Relaxed structures from a DFT study of an adlayer of atomic P on Si-terminated CoSi2(111)

They can include metastable forms and reference structures, such as a clean host or a free molecule. Learned potentials proposed many of the starting structures, and made any amorphous part.

A slab (Co36PSi72), relaxed in rev-vdW-DF2 with the first 54 atoms held:
109
Lattice="11.3475 0 0 -5.6737 9.8272 0 0 0 27.5" pbc="T T F"
Si 0 2.184 6
Si 3.783 2.184 6
Si 7.565 2.184 6
Si -1.891 5.46 6
Si 1.891 5.46 6
Si 5.674 5.46 6
Si -3.782 8.735 6
Si 0 8.735 6
Si 3.783 8.735 6
Co 1.891 1.092 6.772
Co 5.674 1.092 6.772
Co 9.456 1.092 6.772
Co 0 4.368 6.772
Co 3.783 4.368 6.772
Co 7.565 4.368 6.772
Co -1.891 7.643 6.772
Co 1.891 7.643 6.772
Co 5.674 7.643 6.772
Si 0 0 7.544
Si 3.783 0 7.544
Si 7.565 0 7.544
Si -1.891 3.276 7.544
Si 1.891 3.276 7.544
Si 5.674 3.276 7.544
Si -3.783 6.552 7.544
Si 0 6.552 7.544
Si 3.783 6.552 7.544
Si 1.891 1.092 9.088
Si 5.674 1.092 9.088
Si 9.456 1.092 9.088
Si 0 4.368 9.088
Si 3.783 4.368 9.088
Si 7.565 4.368 9.088
Si -1.891 7.643 9.088
Si 1.891 7.643 9.088
Si 5.674 7.643 9.088
Co 0 0 9.861
Co 3.783 0 9.861
Co 7.565 0 9.861
Co -1.891 3.276 9.861
Co 1.891 3.276 9.861
Co 5.674 3.276 9.861
Co -3.783 6.552 9.861
Co 0 6.552 9.861
Co 3.783 6.552 9.861
Si 0 2.184 10.633
Si 3.783 2.184 10.633
Si 7.565 2.184 10.633
Si -1.891 5.46 10.633
Si 1.891 5.46 10.633
Si 5.674 5.46 10.633
Si -3.782 8.735 10.633
Si 0 8.735 10.633
Si 3.783 8.735 10.633
Si -1.838 3.272 12.193
Si 1.901 3.27 12.192
Si 5.704 3.268 12.181
Si -3.75 6.533 12.195
Si 0.03 6.508 12.193
Si 3.811 6.536 12.197
Si -5.646 9.81 12.197
Si -1.87 9.805 12.181
Si 1.927 9.807 12.182
Co 3.781 2.185 12.916
Co 7.624 2.189 12.912
Co 0.025 8.682 12.912
Co 0.028 2.165 12.955
Co -1.865 5.445 12.958
Co 1.922 5.445 12.955
Co 5.701 5.444 12.956
Co -3.755 8.72 12.956
Co 3.805 8.722 12.955
Si 5.699 1.077 13.554
Si 1.914 1.08 13.729
Si 9.479 1.082 13.727
Si 0.023 4.354 13.736
Si 3.804 4.354 13.729
Si 7.587 4.356 13.729
Si -1.87 7.63 13.73
Si 1.911 7.629 13.727
Si 5.693 7.632 13.722
Si 3.795 2.177 15.23
Si 7.596 2.176 15.228
Si 0.023 8.713 15.228
Si 0.023 2.151 15.276
Si -1.883 5.455 15.279
Si 1.931 5.456 15.276
Si 5.697 5.46 15.271
Si -3.771 8.716 15.271
Si 3.815 8.717 15.272
Co 5.694 1.081 15.752
Co 1.946 1.066 16.05
Co 9.446 1.07 16.047
Co 3.832 4.334 16.05
Co 0.025 4.354 16.042
Co 5.695 7.631 16.033
Co 1.905 7.664 16.047
Co 7.559 4.334 16.051
Co -1.865 7.666 16.051
Si 0.016 0.013 16.698
Si -1.878 3.264 16.697
Si 1.915 3.262 16.706
Si -3.749 6.532 16.694
Si 0.017 6.546 16.697
Si 3.779 6.532 16.698
Si 3.876 0.033 16.812
Si 7.51 0.032 16.807
Si 5.692 3.178 16.812
P 5.691 1.082 18.042

A slab (Co36PSi72), relaxed in rev-vdW-DF2 with the first 54 atoms held:
109
Lattice="11.3475 0 0 -5.6737 9.8272 0 0 0 27.5" pbc="T T F"
Si 0 2.184 6
Si 3.783 2.184 6
Si 7.565 2.184 6
Si -1.891 5.46 6
Si 1.891 5.46 6
Si 5.674 5.46 6
Si -3.782 8.735 6
Si 0 8.735 6
Si 3.783 8.735 6
Co 1.891 1.092 6.772
Co 5.674 1.092 6.772
Co 9.456 1.092 6.772
Co 0 4.368 6.772
Co 3.783 4.368 6.772
Co 7.565 4.368 6.772
Co -1.891 7.643 6.772
Co 1.891 7.643 6.772
Co 5.674 7.643 6.772
Si 0 0 7.544
Si 3.783 0 7.544
Si 7.565 0 7.544
Si -1.891 3.276 7.544
Si 1.891 3.276 7.544
Si 5.674 3.276 7.544
Si -3.783 6.552 7.544
Si 0 6.552 7.544
Si 3.783 6.552 7.544
Si 1.891 1.092 9.088
Si 5.674 1.092 9.088
Si 9.456 1.092 9.088
Si 0 4.368 9.088
Si 3.783 4.368 9.088
Si 7.565 4.368 9.088
Si -1.891 7.643 9.088
Si 1.891 7.643 9.088
Si 5.674 7.643 9.088
Co 0 0 9.861
Co 3.783 0 9.861
Co 7.565 0 9.861
Co -1.891 3.276 9.861
Co 1.891 3.276 9.861
Co 5.674 3.276 9.861
Co -3.783 6.552 9.861
Co 0 6.552 9.861
Co 3.783 6.552 9.861
Si 0 2.184 10.633
Si 3.783 2.184 10.633
Si 7.565 2.184 10.633
Si -1.891 5.46 10.633
Si 1.891 5.46 10.633
Si 5.674 5.46 10.633
Si -3.782 8.735 10.633
Si 0 8.735 10.633
Si 3.783 8.735 10.633
Si 1.915 3.244 12.191
Si 5.687 3.256 12.19
Si 9.444 3.283 12.198
Si -3.759 6.55 12.19
Si 0.024 6.531 12.186
Si 3.814 6.533 12.183
Si -5.635 9.822 12.191
Si -1.859 9.809 12.178
Si 1.92 9.817 12.186
Co -0.01 2.19 12.921
Co 1.917 5.428 12.927
Co 5.698 5.445 12.937
Co 0.032 8.717 12.925
Co 3.823 8.729 12.927
Co 3.804 2.15 12.955
Co 7.555 2.162 12.967
Co -1.877 5.479 12.967
Co -3.742 8.733 12.954
Si 1.879 1.099 13.7
Si 9.457 1.084 13.717
Si 3.81 4.345 13.703
Si 0.008 4.371 13.717
Si 7.578 4.36 13.715
Si 1.944 7.612 13.656
Si 5.707 7.631 13.704
Si 5.67 1.064 13.765
Si -1.869 7.659 13.764
Si -0.064 2.222 15.223
Si 1.933 5.418 15.229
Si 0.108 8.673 15.168
Si 3.84 8.721 15.229
Si 3.787 2.148 15.263
Si 7.513 2.143 15.288
Si 5.695 5.448 15.255
Si -1.882 5.526 15.289
Si -3.75 8.75 15.262
Co 9.431 1.097 16.029
Co 1.776 1.159 15.993
Co 3.811 4.322 16.01
Co -0.016 4.389 16.029
Co 7.583 4.357 16.014
Co 1.973 7.597 15.951
Co 5.727 7.642 16.011
Co 5.617 0.928 16.152
Co -1.78 7.774 16.15
Si 5.69 3.243 16.683
Si -1.889 3.276 16.709
Si 1.87 3.317 16.673
Si 0.085 6.541 16.672
Si 3.844 6.516 16.679
Si -3.746 6.554 16.683
Si 1.945 9.76 16.672
Si 5.627 9.825 16.673
Si 3.463 0.184 16.86
P -0.529 9.04 17.825

A slab (Co36P3Si72), relaxed in rev-vdW-DF2 with the first 54 atoms held:
111
Lattice="11.3475 0 0 -5.6737 9.8272 0 0 0 27.5" pbc="T T F"
Si 0 2.184 6
Si 3.783 2.184 6
Si 7.565 2.184 6
Si -1.891 5.46 6
Si 1.891 5.46 6
Si 5.674 5.46 6
Si -3.782 8.735 6
Si 0 8.735 6
Si 3.783 8.735 6
Co 1.891 1.092 6.772
Co 5.674 1.092 6.772
Co 9.456 1.092 6.772
Co 0 4.368 6.772
Co 3.783 4.368 6.772
Co 7.565 4.368 6.772
Co -1.891 7.643 6.772
Co 1.891 7.643 6.772
Co 5.674 7.643 6.772
Si 0 0 7.544
Si 3.783 0 7.544
Si 7.565 0 7.544
Si -1.891 3.276 7.544
Si 1.891 3.276 7.544
Si 5.674 3.276 7.544
Si -3.783 6.552 7.544
Si 0 6.552 7.544
Si 3.783 6.552 7.544
Si 1.891 1.092 9.088
Si 5.674 1.092 9.088
Si 9.456 1.092 9.088
Si 0 4.368 9.088
Si 3.783 4.368 9.088
Si 7.565 4.368 9.088
Si -1.891 7.643 9.088
Si 1.891 7.643 9.088
Si 5.674 7.643 9.088
Co 0 0 9.861
Co 3.783 0 9.861
Co 7.565 0 9.861
Co -1.891 3.276 9.861
Co 1.891 3.276 9.861
Co 5.674 3.276 9.861
Co -3.783 6.552 9.861
Co 0 6.552 9.861
Co 3.783 6.552 9.861
Si 0 2.184 10.633
Si 3.783 2.184 10.633
Si 7.565 2.184 10.633
Si -1.891 5.46 10.633
Si 1.891 5.46 10.633
Si 5.674 5.46 10.633
Si -3.782 8.735 10.633
Si 0 8.735 10.633
Si 3.783 8.735 10.633
Si -1.871 3.263 12.183
Si 1.904 3.261 12.186
Si 5.691 3.26 12.196
Si -3.761 6.543 12.196
Si 0.019 6.536 12.184
Si 3.799 6.541 12.195
Si -5.655 9.822 12.186
Si -1.876 9.817 12.186
Si 1.913 9.817 12.184
Co 0.015 2.174 12.942
Co 3.789 2.169 12.942
Co 7.59 2.169 12.943
Co -1.866 5.444 12.943
Co 1.901 5.441 12.942
Co 5.692 5.448 12.943
Co -3.767 8.736 12.942
Co 0.016 8.725 12.918
Co 3.802 8.734 12.942
Si 1.901 1.085 13.746
Si 5.685 1.08 13.706
Si 9.47 1.085 13.746
Si 0.013 4.358 13.746
Si 3.792 4.356 13.721
Si 7.583 4.356 13.724
Si -1.876 7.638 13.706
Si 1.9 7.638 13.703
Si 5.688 7.64 13.721
Si 0.005 2.18 15.209
Si 3.795 2.164 15.245
Si 7.565 2.163 15.245
Si -1.874 5.468 15.245
Si 1.887 5.469 15.245
Si -3.76 8.732 15.245
Si 0.007 8.73 15.217
Si 3.771 8.733 15.245
Si 5.681 5.454 15.254
Co 5.678 1.085 16.016
Co 3.784 4.362 16.034
Co 7.574 4.361 16.037
Co -1.884 7.641 16.016
Co 1.893 7.641 16.014
Co 5.678 7.643 16.034
Co 1.887 1.093 16.129
Co 9.468 1.091 16.129
Co 0.006 4.356 16.129
Si 1.937 3.297 16.693
Si 5.675 3.264 16.695
Si 9.418 3.296 16.692
Si -3.773 6.555 16.695
Si 0.003 6.595 16.693
Si 3.778 6.553 16.691
Si -1.851 9.803 16.689
Si 1.854 9.8 16.693
Si 5.677 9.775 16.693
P 1.213 1.482 18.294
P 10.134 1.487 18.294
P -0.004 3.581 18.294

A slab (Co36P3Si72), relaxed in rev-vdW-DF2 with the first 54 atoms held:
111
Lattice="11.3475 0 0 -5.6737 9.8272 0 0 0 27.5" pbc="T T F"
Si 0 2.184 6
Si 3.783 2.184 6
Si 7.565 2.184 6
Si -1.891 5.46 6
Si 1.891 5.46 6
Si 5.674 5.46 6
Si -3.782 8.735 6
Si 0 8.735 6
Si 3.783 8.735 6
Co 1.891 1.092 6.772
Co 5.674 1.092 6.772
Co 9.456 1.092 6.772
Co 0 4.368 6.772
Co 3.783 4.368 6.772
Co 7.565 4.368 6.772
Co -1.891 7.643 6.772
Co 1.891 7.643 6.772
Co 5.674 7.643 6.772
Si 0 0 7.544
Si 3.783 0 7.544
Si 7.565 0 7.544
Si -1.891 3.276 7.544
Si 1.891 3.276 7.544
Si 5.674 3.276 7.544
Si -3.783 6.552 7.544
Si 0 6.552 7.544
Si 3.783 6.552 7.544
Si 1.891 1.092 9.088
Si 5.674 1.092 9.088
Si 9.456 1.092 9.088
Si 0 4.368 9.088
Si 3.783 4.368 9.088
Si 7.565 4.368 9.088
Si -1.891 7.643 9.088
Si 1.891 7.643 9.088
Si 5.674 7.643 9.088
Co 0 0 9.861
Co 3.783 0 9.861
Co 7.565 0 9.861
Co -1.891 3.276 9.861
Co 1.891 3.276 9.861
Co 5.674 3.276 9.861
Co -3.783 6.552 9.861
Co 0 6.552 9.861
Co 3.783 6.552 9.861
Si 0 2.184 10.633
Si 3.783 2.184 10.633
Si 7.565 2.184 10.633
Si -1.891 5.46 10.633
Si 1.891 5.46 10.633
Si 5.674 5.46 10.633
Si -3.782 8.735 10.633
Si 0 8.735 10.633
Si 3.783 8.735 10.633
Si -1.848 3.276 12.187
Si 1.885 3.281 12.188
Si 5.692 3.265 12.166
Si 0.018 6.541 12.21
Si -3.739 6.552 12.189
Si 3.774 6.554 12.188
Si -5.655 9.816 12.191
Si -1.87 9.789 12.189
Si 1.913 9.789 12.187
Co 3.77 2.16 12.891
Co 7.607 2.159 12.888
Co 5.688 5.482 12.891
Co 0.017 2.179 12.963
Co -1.866 5.452 12.978
Co 1.897 5.456 12.981
Co -3.76 8.722 12.966
Co 0.019 8.717 12.978
Co 3.795 8.723 12.963
Si 5.686 1.096 13.641
Si 3.803 4.356 13.641
Si 7.567 4.354 13.641
Si 1.887 1.074 13.741
Si 9.48 1.078 13.736
Si 5.687 7.656 13.741
Si 0.013 4.367 13.77
Si -1.87 7.631 13.761
Si 1.898 7.632 13.77
Si 3.694 2.119 15.165
Si 7.669 2.124 15.165
Si 5.686 5.569 15.165
Si 0.008 2.145 15.288
Si -1.972 5.396 15.303
Si 2 5.396 15.302
Si -3.797 8.744 15.296
Si 3.82 8.748 15.288
Si 0.015 8.837 15.303
Co 5.682 1.4 15.898
Co 4.068 4.203 15.896
Co 7.302 4.207 15.898
Co 1.911 1.094 16.088
Co 9.453 1.094 16.079
Co 0.014 4.348 16.091
Co -1.888 7.642 16.079
Co 1.915 7.641 16.091
Co 5.681 7.625 16.088
Si 0.01 6.546 16.665
Si -5.667 9.824 16.74
Si 3.869 0.057 16.832
Si 7.491 0.061 16.832
Si 2.001 3.308 16.837
Si 9.366 3.309 16.832
Si 3.809 6.44 16.837
Si 7.559 6.447 16.832
Si 5.686 3.269 17.467
P 5.682 0.984 18.168
P 3.705 4.413 18.166
P 7.662 4.414 18.168

A slab (Co36P3Si72), relaxed in rev-vdW-DF2 with the first 54 atoms held:
111
Lattice="11.3475 0 0 -5.6737 9.8272 0 0 0 27.5" pbc="T T F"
Si 0 2.184 6
Si 3.783 2.184 6
Si 7.565 2.184 6
Si -1.891 5.46 6
Si 1.891 5.46 6
Si 5.674 5.46 6
Si -3.782 8.735 6
Si 0 8.735 6
Si 3.783 8.735 6
Co 1.891 1.092 6.772
Co 5.674 1.092 6.772
Co 9.456 1.092 6.772
Co 0 4.368 6.772
Co 3.783 4.368 6.772
Co 7.565 4.368 6.772
Co -1.891 7.643 6.772
Co 1.891 7.643 6.772
Co 5.674 7.643 6.772
Si 0 0 7.544
Si 3.783 0 7.544
Si 7.565 0 7.544
Si -1.891 3.276 7.544
Si 1.891 3.276 7.544
Si 5.674 3.276 7.544
Si -3.783 6.552 7.544
Si 0 6.552 7.544
Si 3.783 6.552 7.544
Si 1.891 1.092 9.088
Si 5.674 1.092 9.088
Si 9.456 1.092 9.088
Si 0 4.368 9.088
Si 3.783 4.368 9.088
Si 7.565 4.368 9.088
Si -1.891 7.643 9.088
Si 1.891 7.643 9.088
Si 5.674 7.643 9.088
Co 0 0 9.861
Co 3.783 0 9.861
Co 7.565 0 9.861
Co -1.891 3.276 9.861
Co 1.891 3.276 9.861
Co 5.674 3.276 9.861
Co -3.783 6.552 9.861
Co 0 6.552 9.861
Co 3.783 6.552 9.861
Si 0 2.184 10.633
Si 3.783 2.184 10.633
Si 7.565 2.184 10.633
Si -1.891 5.46 10.633
Si 1.891 5.46 10.633
Si 5.674 5.46 10.633
Si -3.782 8.735 10.633
Si 0 8.735 10.633
Si 3.783 8.735 10.633
Si 3.812 0 12.197
Si -1.855 3.251 12.183
Si 1.93 3.253 12.197
Si 5.691 3.257 12.186
Si 3.798 6.547 12.186
Si -3.76 6.555 12.182
Si 0.059 6.553 12.186
Si -5.649 9.814 12.191
Si 1.921 9.795 12.185
Co 7.586 2.134 12.932
Co 0.029 2.169 12.94
Co -1.828 5.473 12.902
Co 5.671 5.463 12.935
Co -3.759 8.734 12.941
Co 3.815 2.177 12.98
Co 1.926 5.432 12.951
Co 0.019 8.734 12.954
Co 3.811 8.723 12.952
Si 7.599 4.361 13.535
Si 1.911 1.085 13.743
Si 9.479 1.081 13.746
Si 0.022 4.354 13.718
Si -1.877 7.64 13.719
Si 1.908 7.628 13.682
Si 5.698 7.636 13.748
Si 5.698 1.081 13.759
Si 3.808 4.363 13.76
Si 0.035 2.17 15.242
Si -1.889 5.437 15.212
Si -3.758 8.741 15.241
Si 3.819 8.734 15.246
Si 7.621 2.112 15.272
Si 3.824 2.188 15.307
Si 1.897 5.413 15.267
Si 5.658 5.512 15.273
Si -0.02 8.729 15.271
Co 7.539 4.332 15.715
Co -0.023 4.329 16.042
Co -1.924 7.615 16.044
Co 1.879 7.613 15.951
Co 1.913 1.085 16.062
Co 5.73 1.091 16.093
Co 9.529 1.119 16.099
Co 3.829 4.386 16.093
Co 5.752 7.665 16.105
Si -0.007 6.533 16.643
Si 1.91 3.293 16.701
Si -1.858 9.816 16.698
Si 0.045 0.011 16.772
Si 9.361 3.357 16.78
Si 7.6 6.4 16.781
Si 3.734 6.599 16.839
Si 1.922 9.733 16.837
Si 5.76 3.309 16.85
P 7.577 4.355 18.05
P 9.429 0.243 18.277
P 4.938 8.027 18.28

A slab (Co36P3Si72), relaxed in rev-vdW-DF2 with the first 54 atoms held:
111
Lattice="11.3475 0 0 -5.6737 9.8272 0 0 0 27.5" pbc="T T F"
Si 0 2.184 6
Si 3.783 2.184 6
Si 7.565 2.184 6
Si -1.891 5.46 6
Si 1.891 5.46 6
Si 5.674 5.46 6
Si -3.782 8.735 6
Si 0 8.735 6
Si 3.783 8.735 6
Co 1.891 1.092 6.772
Co 5.674 1.092 6.772
Co 9.456 1.092 6.772
Co 0 4.368 6.772
Co 3.783 4.368 6.772
Co 7.565 4.368 6.772
Co -1.891 7.643 6.772
Co 1.891 7.643 6.772
Co 5.674 7.643 6.772
Si 0 0 7.544
Si 3.783 0 7.544
Si 7.565 0 7.544
Si -1.891 3.276 7.544
Si 1.891 3.276 7.544
Si 5.674 3.276 7.544
Si -3.783 6.552 7.544
Si 0 6.552 7.544
Si 3.783 6.552 7.544
Si 1.891 1.092 9.088
Si 5.674 1.092 9.088
Si 9.456 1.092 9.088
Si 0 4.368 9.088
Si 3.783 4.368 9.088
Si 7.565 4.368 9.088
Si -1.891 7.643 9.088
Si 1.891 7.643 9.088
Si 5.674 7.643 9.088
Co 0 0 9.861
Co 3.783 0 9.861
Co 7.565 0 9.861
Co -1.891 3.276 9.861
Co 1.891 3.276 9.861
Co 5.674 3.276 9.861
Co -3.783 6.552 9.861
Co 0 6.552 9.861
Co 3.783 6.552 9.861
Si 0 2.184 10.633
Si 3.783 2.184 10.633
Si 7.565 2.184 10.633
Si -1.891 5.46 10.633
Si 1.891 5.46 10.633
Si 5.674 5.46 10.633
Si -3.782 8.735 10.633
Si 0 8.735 10.633
Si 3.783 8.735 10.633
Si 1.917 3.232 12.188
Si -1.864 3.263 12.187
Si 5.699 3.273 12.199
Si -3.755 6.538 12.207
Si 0.02 6.524 12.184
Si 3.824 6.523 12.185
Si -5.623 9.823 12.186
Si -1.889 9.825 12.196
Si 1.923 9.819 12.175
Co 0.02 2.17 12.943
Co 1.92 5.402 12.906
Co -0.005 8.738 12.91
Co 3.844 8.729 12.907
Co 3.81 2.178 12.953
Co 7.581 2.174 12.95
Co -1.869 5.444 12.968
Co 5.701 5.45 12.978
Co -3.762 8.721 12.97
Si 1.914 7.624 13.556
Si 1.911 1.084 13.742
Si 5.688 1.083 13.723
Si 9.474 1.077 13.687
Si 0.023 4.355 13.743
Si 7.589 4.357 13.747
Si -1.876 7.63 13.732
Si 3.801 4.359 13.751
Si 5.697 7.636 13.756
Si 0.002 2.173 15.234
Si 1.917 5.444 15.212
Si 0.025 8.726 15.212
Si 3.808 8.71 15.215
Si 3.829 2.193 15.265
Si 7.571 2.178 15.252
Si -1.84 5.409 15.299
Si 5.714 5.455 15.303
Si -3.78 8.736 15.308
Co 1.913 7.626 15.756
Co 9.417 1.042 15.974
Co -1.845 7.613 16.045
Co 1.946 1.112 16.067
Co 5.712 1.07 16.052
Co 7.62 4.337 16.071
Co 0.075 4.384 16.085
Co 3.796 4.394 16.086
Co 5.668 7.655 16.096
Si 5.681 3.267 16.7
Si -3.758 6.565 16.694
Si -1.84 9.791 16.656
Si 11.3 0.052 16.82
Si 9.505 3.175 16.816
Si 1.951 3.285 16.782
Si 0.095 6.617 16.782
Si 3.722 6.595 16.837
Si 1.896 9.729 16.793
P 1.9 7.643 18.054
P 1.142 1.484 18.281
P -0.025 3.52 18.272

A slab (Co36P6Si72), relaxed in rev-vdW-DF2 with the first 54 atoms held:
114
Lattice="11.3475 0 0 -5.6737 9.8272 0 0 0 27.5" pbc="T T F"
Si 0 2.184 6
Si 3.783 2.184 6
Si 7.565 2.184 6
Si -1.891 5.46 6
Si 1.891 5.46 6
Si 5.674 5.46 6
Si -3.782 8.735 6
Si 0 8.735 6
Si 3.783 8.735 6
Co 1.891 1.092 6.772
Co 5.674 1.092 6.772
Co 9.456 1.092 6.772
Co 0 4.368 6.772
Co 3.783 4.368 6.772
Co 7.565 4.368 6.772
Co -1.891 7.643 6.772
Co 1.891 7.643 6.772
Co 5.674 7.643 6.772
Si 0 0 7.544
Si 3.783 0 7.544
Si 7.565 0 7.544
Si -1.891 3.276 7.544
Si 1.891 3.276 7.544
Si 5.674 3.276 7.544
Si -3.783 6.552 7.544
Si 0 6.552 7.544
Si 3.783 6.552 7.544
Si 1.891 1.092 9.088
Si 5.674 1.092 9.088
Si 9.456 1.092 9.088
Si 0 4.368 9.088
Si 3.783 4.368 9.088
Si 7.565 4.368 9.088
Si -1.891 7.643 9.088
Si 1.891 7.643 9.088
Si 5.674 7.643 9.088
Co 0 0 9.861
Co 3.783 0 9.861
Co 7.565 0 9.861
Co -1.891 3.276 9.861
Co 1.891 3.276 9.861
Co 5.674 3.276 9.861
Co -3.783 6.552 9.861
Co 0 6.552 9.861
Co 3.783 6.552 9.861
Si 0 2.184 10.633
Si 3.783 2.184 10.633
Si 7.565 2.184 10.633
Si -1.891 5.46 10.633
Si 1.891 5.46 10.633
Si 5.674 5.46 10.633
Si -3.782 8.735 10.633
Si 0 8.735 10.633
Si 3.783 8.735 10.633
Si 0.028 0.005 12.185
Si 1.888 3.246 12.179
Si 5.702 3.248 12.186
Si -1.868 3.268 12.194
Si -3.727 6.561 12.201
Si 0.002 6.552 12.18
Si 3.802 6.554 12.177
Si -1.866 9.792 12.179
Si 1.92 9.823 12.184
Co 3.786 2.128 12.92
Co 1.872 5.448 12.91
Co 5.726 5.464 12.909
Co 0.026 8.729 12.931
Co 3.814 8.738 12.942
Co 0.011 2.175 12.986
Co 7.59 2.171 12.96
Co -1.851 5.445 12.979
Co -3.76 8.752 12.966
Si 3.795 4.349 13.543
Si 5.688 1.084 13.734
Si 7.596 4.356 13.741
Si -1.87 7.64 13.738
Si 1.909 7.632 13.682
Si 5.699 7.644 13.73
Si 1.905 1.093 13.792
Si 9.46 1.082 13.779
Si 0.018 4.36 13.792
Si 3.792 2.171 15.216
Si 1.889 5.448 15.208
Si 5.724 5.472 15.214
Si 0.043 8.728 15.211
Si 3.8 8.738 15.235
Si 7.556 2.135 15.277
Si -0.009 2.179 15.266
Si -1.829 5.482 15.311
Si -3.778 8.759 15.275
Co 3.816 4.381 15.732
Co 1.971 7.596 15.97
Co 5.645 1.127 16.076
Co 7.581 4.353 16.055
Co 5.678 7.641 16.061
Co -1.9 7.678 16.058
Co 1.907 1.147 16.231
Co 9.423 1.057 16.174
Co 0.058 4.367 16.228
Si 9.434 3.293 16.733
Si 7.555 6.533 16.669
Si 3.799 0.006 16.759
Si 2.054 3.374 16.804
Si 5.616 3.357 16.784
Si 3.812 6.462 16.814
Si 0.094 6.646 16.84
Si 1.822 9.706 16.813
Si 5.679 9.788 16.751
P 3.811 4.379 18.078
P 5.714 0.242 18.3
P 10.048 1.462 18.327
P -1.115 8.021 18.297
P 1.139 1.451 18.364
P -0.072 3.557 18.355

A slab (Co36P6Si72), relaxed in rev-vdW-DF2 with the first 54 atoms held:
114
Lattice="11.3475 0 0 -5.6737 9.8272 0 0 0 27.5" pbc="T T F"
Si 0 2.184 6
Si 3.783 2.184 6
Si 7.565 2.184 6
Si -1.891 5.46 6
Si 1.891 5.46 6
Si 5.674 5.46 6
Si -3.782 8.735 6
Si 0 8.735 6
Si 3.783 8.735 6
Co 1.891 1.092 6.772
Co 5.674 1.092 6.772
Co 9.456 1.092 6.772
Co 0 4.368 6.772
Co 3.783 4.368 6.772
Co 7.565 4.368 6.772
Co -1.891 7.643 6.772
Co 1.891 7.643 6.772
Co 5.674 7.643 6.772
Si 0 0 7.544
Si 3.783 0 7.544
Si 7.565 0 7.544
Si -1.891 3.276 7.544
Si 1.891 3.276 7.544
Si 5.674 3.276 7.544
Si -3.783 6.552 7.544
Si 0 6.552 7.544
Si 3.783 6.552 7.544
Si 1.891 1.092 9.088
Si 5.674 1.092 9.088
Si 9.456 1.092 9.088
Si 0 4.368 9.088
Si 3.783 4.368 9.088
Si 7.565 4.368 9.088
Si -1.891 7.643 9.088
Si 1.891 7.643 9.088
Si 5.674 7.643 9.088
Co 0 0 9.861
Co 3.783 0 9.861
Co 7.565 0 9.861
Co -1.891 3.276 9.861
Co 1.891 3.276 9.861
Co 5.674 3.276 9.861
Co -3.783 6.552 9.861
Co 0 6.552 9.861
Co 3.783 6.552 9.861
Si 0 2.184 10.633
Si 3.783 2.184 10.633
Si 7.565 2.184 10.633
Si -1.891 5.46 10.633
Si 1.891 5.46 10.633
Si 5.674 5.46 10.633
Si -3.782 8.735 10.633
Si 0 8.735 10.633
Si 3.783 8.735 10.633
Si 7.59 0.005 12.191
Si 1.908 3.234 12.175
Si -1.877 3.27 12.177
Si 5.691 3.288 12.187
Si -3.765 6.54 12.182
Si -0.018 6.545 12.188
Si 3.792 6.544 12.175
Si -5.64 9.814 12.179
Si -1.871 9.808 12.195
Co 3.816 2.167 12.944
Co 7.572 2.198 12.938
Co 1.864 5.421 12.893
Co 5.686 5.477 12.949
Co 3.816 8.738 12.942
Co 0.007 2.167 12.954
Co -1.902 5.442 12.982
Co -3.766 8.706 12.957
Co 0.024 8.737 12.96
Si 1.913 7.612 13.628
Si 1.913 1.079 13.691
Si -0.014 4.347 13.745
Si 3.781 4.368 13.659
Si -1.871 7.642 13.736
Si 5.691 1.086 13.757
Si 9.447 1.091 13.754
Si 7.547 4.369 13.787
Si 5.689 7.652 13.765
Si -0.042 2.177 15.238
Si 3.837 2.238 15.248
Si 7.557 2.219 15.214
Si 1.777 5.345 15.179
Si 5.703 5.5 15.241
Si -1.905 5.421 15.274
Si -3.731 8.742 15.262
Si 0.148 8.678 15.26
Si 3.896 8.843 15.259
Co 3.739 4.556 15.926
Co 2.223 7.447 15.858
Co 1.947 1.114 15.974
Co -1.794 7.621 16.049
Co 5.761 1.081 16.101
Co 9.352 1.136 16.128
Co -0.02 4.369 16.144
Co 7.505 4.324 16.193
Co 5.702 7.707 16.151
Si 3.829 0.015 16.645
Si 0.081 0.123 16.819
Si 9.442 3.29 16.794
Si -3.698 6.611 16.765
Si 0.174 6.608 16.798
Si 1.914 9.602 16.823
Si 1.905 3.182 16.934
Si 5.513 3.3 16.895
Si 3.763 6.404 17.369
P 3.685 4.133 18.197
P 1.836 7.613 18.172
P 10.178 1.448 18.302
P -0.102 3.531 18.338
P 7.101 5.072 18.369
P 5.774 7.018 18.356
